Relaxed point defects in Bi3ScO6 (R-3)

Each is one defect in a periodic cell, named by the atoms that it adds and removes. Nearby atoms may have rearranged, and its site needn't be the most stable one. Unless it was free, the lattice is the bulk crystal's, which may come from another functional.

P in place of one O atom (Bi18O35PSc6, charge -1), loosely relaxed in r2SCAN:
60
Lattice="5.1096 -8.8501 0 -5.1096 -8.8501 0 0 0 -10.6471" pbc="T T T"
O -1.377 -12.753 -10.092
O 1.829 -12.16 -9.991
O -0.558 -9.957 -9.908
O 3.411 -8.643 -9.558
O -4.076 -7.525 -9.472
O 0.763 -1.559 -9.356
Bi 0.821 -8.181 -9.178
Bi -2.458 -5.465 -9.235
Bi 1.579 -3.92 -9.225
Bi -0.945 -15.355 -9.014
Sc 0.001 -11.721 -8.868
O 1.587 -6.077 -8.592
Bi 3.503 -10.774 -8.503
Bi -2.689 -9.228 -8.446
O -1.025 -7.212 -8.357
O -0.761 -4.276 -8.375
O 0.429 -13.556 -7.974
O -1.7 -11.276 -7.687
O 1.381 -10.576 -7.709
Sc 0.01 -5.84 -7.132
P 4.071 -7.207 -6.607
O 3.898 -10.415 -6.358
O -3.356 -9.334 -6.374
O 1.103 -4.474 -5.979
Bi 0.69 -14.202 -5.919
O -1.632 -5.721 -5.81
O 0.672 -7.306 -5.725
Bi -2.337 -11.34 -5.641
Bi 1.725 -9.828 -5.624
Sc 0.052 -0.213 -5.14
Bi -0.919 -3.617 -4.955
O -0.88 -13.05 -4.943
Bi -1.519 -7.755 -4.95
Bi 2.29 -6.087 -4.854
O -0.544 -10.215 -4.823
O 1.928 -11.75 -4.564
O -3.849 -7.593 -4.206
O 3.331 -8.624 -4.089
O 0.529 -1.903 -4.15
Sc 0.101 -11.778 -3.549
O -1.217 -7.247 -2.883
O -0.411 -4.225 -2.889
O 1.797 -6.464 -2.618
O -1.715 -11.705 -2.409
O 0.613 -13.353 -2.195
Bi -3.558 -7.001 -2.155
O 0.965 -10.484 -2.089
Bi 2.694 -8.449 -2.071
Bi 0.871 -2.468 -2.089
Sc -0.009 -5.924 -1.694
O -0.572 -16.271 -1.407
Bi -1.551 -13.632 -1.421
Bi 2.443 -12.199 -1.411
Bi -0.863 -9.467 -1.352
O -3.396 -9.074 -1.357
O 4.14 -10.38 -1.225
O 0.334 -7.678 -0.551
O -1.788 -5.44 -0.625
O 1.204 -4.511 -0.609
Sc 0.064 -0.116 -0.054

P in place of one O atom (Bi18O35PSc6, charge +1), loosely relaxed in r2SCAN:
60
Lattice="5.1096 -8.8501 0 -5.1096 -8.8501 0 0 0 -10.6471" pbc="T T T"
O -1.331 -12.759 -10.102
O 1.952 -11.91 -9.881
O -0.602 -9.937 -9.894
O 3.332 -8.819 -9.644
O -4.057 -7.552 -9.514
O 0.648 -1.561 -9.259
Bi 0.798 -8.209 -9.206
Bi -2.355 -5.499 -9.196
Bi 1.531 -3.935 -9.246
Bi -0.87 -15.312 -9.048
Sc -0.071 -11.701 -8.846
O 1.63 -6.072 -8.576
Bi 3.43 -10.661 -8.504
Bi -2.733 -9.234 -8.4
O -1.069 -7.205 -8.366
O -0.667 -4.363 -8.382
O 0.233 -13.597 -7.898
O -1.775 -11.299 -7.687
O 1.247 -10.438 -7.623
Sc 0.098 -5.914 -7.136
O 3.895 -9.113 -6.661
P 4.033 -7.461 -6.72
O -3.283 -9.312 -6.259
Bi 0.871 -14.075 -5.852
O 1.04 -4.522 -5.896
O 0.707 -7.535 -5.792
O -1.547 -5.706 -5.722
Bi -2.387 -11.396 -5.641
Bi 1.461 -9.851 -5.568
Bi -0.846 -3.697 -4.998
O -0.913 -13.265 -4.922
O 1.683 -12.141 -4.91
Sc -4.927 -8.866 -4.95
Bi -1.54 -7.751 -4.878
O -0.56 -10.29 -4.844
Bi 2.401 -6.264 -4.845
O 0.511 -1.839 -4.206
O 3.431 -8.367 -4.051
O -3.768 -7.408 -4.106
Sc 0.074 -11.94 -3.52
O -0.45 -4.293 -3.011
O -1.207 -7.329 -2.794
O 1.82 -6.464 -2.606
O -1.706 -11.763 -2.447
O 0.649 -13.425 -2.154
O 1.011 -10.554 -2.234
Bi 0.917 -2.468 -2.156
Bi 2.709 -8.41 -2.045
Bi -3.522 -6.945 -1.997
Sc 0.004 -5.941 -1.705
Bi -1.573 -13.673 -1.402
Bi -0.857 -9.493 -1.387
O -3.376 -9.172 -1.367
O -0.559 -16.289 -1.331
Bi 2.48 -12.127 -1.344
O 4.181 -10.439 -1.269
O 1.204 -4.505 -0.657
O 0.36 -7.713 -0.586
O -1.74 -5.437 -0.575
Sc 0.082 -0.184 -0.067

P in place of one O atom (Bi18O35PSc6, charge +3), loosely relaxed in r2SCAN:
60
Lattice="5.1096 -8.8501 0 -5.1096 -8.8501 0 0 0 -10.6471" pbc="T T T"
Sc -4.966 -8.926 -10.476
O -1.302 -13.092 -9.944
O 1.737 -12.299 -9.875
O -0.674 -10.07 -9.925
O 0.867 -16.084 -9.663
O 0.636 -1.645 -9.363
O 3.538 -8.678 -9.322
Bi 0.973 -8.214 -9.31
Bi -2.515 -5.413 -9.184
Bi 1.528 -4.002 -9.158
Sc -0.016 -11.822 -8.81
Bi -0.841 -15.366 -8.476
O 1.597 -6.197 -8.511
Bi 3.588 -10.742 -8.42
Bi -2.444 -9.272 -8.45
O -0.658 -4.4 -8.386
O -0.905 -7.525 -8.299
O 0.471 -13.556 -7.712
O -1.742 -11.249 -7.734
O 1.254 -10.418 -7.72
Sc -0.007 -6.011 -7.13
O -0.233 -16.022 -6.487
O 3.98 -10.187 -6.374
O -3.049 -9.252 -6.331
O 1.104 -4.585 -5.891
O -1.649 -5.73 -5.806
Bi 0.894 -14.202 -5.662
Bi 1.568 -9.891 -5.689
O 0.736 -7.415 -5.749
Bi -2.339 -11.329 -5.631
Sc -4.878 -8.878 -5.373
Bi 2.398 -6.068 -5.004
Bi -0.883 -3.578 -5.008
Bi -1.507 -7.737 -4.871
O 1.802 -11.946 -4.767
O -0.522 -10.315 -4.811
O -0.95 -13.223 -4.735
O 0.737 -1.848 -4.268
O -3.719 -7.476 -4.197
O 3.873 -8.526 -3.865
Sc 0.101 -11.877 -3.535
O 1.639 -5.994 -2.979
O -0.626 -3.983 -2.869
O -1.327 -7.037 -2.792
Bi 1.393 -8.279 -2.583
P 3.953 -8.349 -2.306
O -1.774 -11.71 -2.214
Bi 0.874 -2.354 -2.201
O 0.769 -13.331 -2.148
Bi -3.475 -6.903 -2.105
O 0.897 -10.541 -2.027
Sc -0.139 -5.667 -1.714
O 4.169 -9.77 -1.585
Bi -1.657 -13.692 -1.315
Bi 2.372 -12.149 -1.298
Bi -1.144 -9.685 -1.305
O -3.385 -9.059 -1.267
O 0.477 -7.577 -0.758
O -1.837 -5.382 -0.585
O 1.296 -4.497 -0.63

P in place of one O atom (Bi18O35PSc6, atomic moments summing to 0.6 μB), loosely relaxed in r2SCAN:
60
Lattice="5.1096 -8.8501 0 -5.1096 -8.8501 0 0 0 -10.6471" pbc="T T T"
O -1.359 -12.775 -10.11
O 1.853 -12.154 -9.951
O -0.523 -9.94 -9.932
O 3.413 -8.64 -9.547
O -4.088 -7.498 -9.429
O 0.773 -1.554 -9.393
Bi 0.845 -8.171 -9.208
Bi -2.442 -5.466 -9.21
Bi 1.577 -3.917 -9.246
Bi -0.952 -15.297 -9.045
Sc 0.007 -11.71 -8.884
Bi 3.507 -10.763 -8.485
Bi -2.681 -9.239 -8.451
O 1.644 -6.054 -8.516
O -1.002 -7.201 -8.37
O -0.723 -4.282 -8.338
O 0.381 -13.546 -7.951
O -1.716 -11.278 -7.721
O 1.38 -10.552 -7.712
Sc 0.016 -5.859 -7.125
P 4.148 -7.258 -6.648
O -3.377 -9.344 -6.387
O 3.898 -10.427 -6.328
Bi 0.707 -14.166 -5.895
O -1.642 -5.735 -5.797
O 1.112 -4.593 -5.803
Bi -2.346 -11.366 -5.66
O 0.668 -7.377 -5.741
Bi 1.706 -9.875 -5.622
Sc 0.064 -0.261 -5.099
O -0.934 -13.141 -4.871
O -0.567 -10.269 -4.861
Bi -1.542 -7.768 -4.949
Bi 2.305 -6.213 -4.885
Bi -0.929 -3.651 -4.924
O 1.878 -11.842 -4.617
O -3.856 -7.589 -4.216
O 3.362 -8.652 -4.079
O 0.601 -1.931 -4.135
Sc 0.082 -11.781 -3.543
O -1.234 -7.231 -2.888
O 1.75 -6.341 -2.818
O -0.521 -4.159 -2.829
O -1.725 -11.648 -2.385
O 0.612 -13.314 -2.16
O 0.987 -10.441 -2.151
Bi -3.568 -6.989 -2.163
Bi 2.731 -8.497 -2.063
Bi 0.868 -2.421 -2.062
Sc -0.042 -5.897 -1.716
Bi -1.564 -13.61 -1.452
O -0.585 -16.215 -1.371
Bi 2.434 -12.207 -1.39
Bi -0.846 -9.441 -1.376
O -3.409 -9.053 -1.368
O 4.098 -10.256 -1.298
O 0.4 -7.64 -0.594
O -1.794 -5.443 -0.607
O 1.217 -4.545 -0.627
Sc -5.043 -8.923 -0.03

P in place of one O atom (Bi18O35PSc6, charge +2, atomic moments summing to 0.7 μB), loosely relaxed in r2SCAN:
60
Lattice="5.1096 -8.8501 0 -5.1096 -8.8501 0 0 0 -10.6471" pbc="T T T"
Sc -4.964 -8.874 -10.528
O -1.317 -12.968 -10.016
O 1.751 -12.272 -9.893
O 0.901 -16.058 -9.678
O -0.459 -9.922 -9.726
O 0.739 -1.533 -9.366
O 3.57 -8.631 -9.33
Bi 0.969 -8.115 -9.3
Bi -2.489 -5.415 -9.167
Bi 1.605 -3.915 -9.182
Sc 0.032 -11.806 -8.786
Bi -0.84 -15.371 -8.51
O 1.651 -6.056 -8.459
Bi 3.595 -10.738 -8.431
Bi -2.439 -9.256 -8.43
O -0.913 -7.349 -8.365
O -0.679 -4.294 -8.314
O 0.49 -13.578 -7.759
O -1.759 -11.273 -7.749
O 1.372 -10.584 -7.629
Sc 0.02 -5.923 -7.133
O -0.224 -16.047 -6.529
O 3.998 -10.213 -6.375
O -3.047 -9.264 -6.327
O 0.709 -7.405 -5.777
O -1.629 -5.743 -5.803
O 1.132 -4.585 -5.815
Bi 0.908 -14.249 -5.716
Bi -2.333 -11.361 -5.629
Bi 1.618 -9.941 -5.632
Sc -4.88 -8.884 -5.35
Bi 2.377 -6.137 -4.956
Bi -0.869 -3.57 -5.003
O -0.915 -13.285 -4.862
Bi -1.475 -7.721 -4.864
O -0.487 -10.369 -4.845
O 1.854 -11.947 -4.693
O 0.736 -1.854 -4.297
O -3.736 -7.462 -4.23
O 3.849 -8.586 -3.835
Sc 0.058 -11.961 -3.565
O 1.621 -6.054 -2.954
O -0.587 -3.942 -2.86
O -1.367 -6.881 -2.834
O -1.87 -11.945 -2.518
Bi 1.113 -8.416 -2.507
P 3.762 -8.431 -2.274
O 0.738 -13.381 -2.173
Bi 0.884 -2.355 -2.221
Bi -3.472 -6.877 -2.133
O 0.791 -10.668 -1.992
Sc -0.121 -5.64 -1.694
O 4.11 -9.832 -1.555
Bi -1.721 -13.77 -1.363
Bi 2.345 -12.176 -1.323
O -3.416 -8.979 -1.336
Bi -1.282 -9.99 -1.108
O 0.598 -7.387 -0.664
O 1.292 -4.411 -0.659
O -1.84 -5.381 -0.577
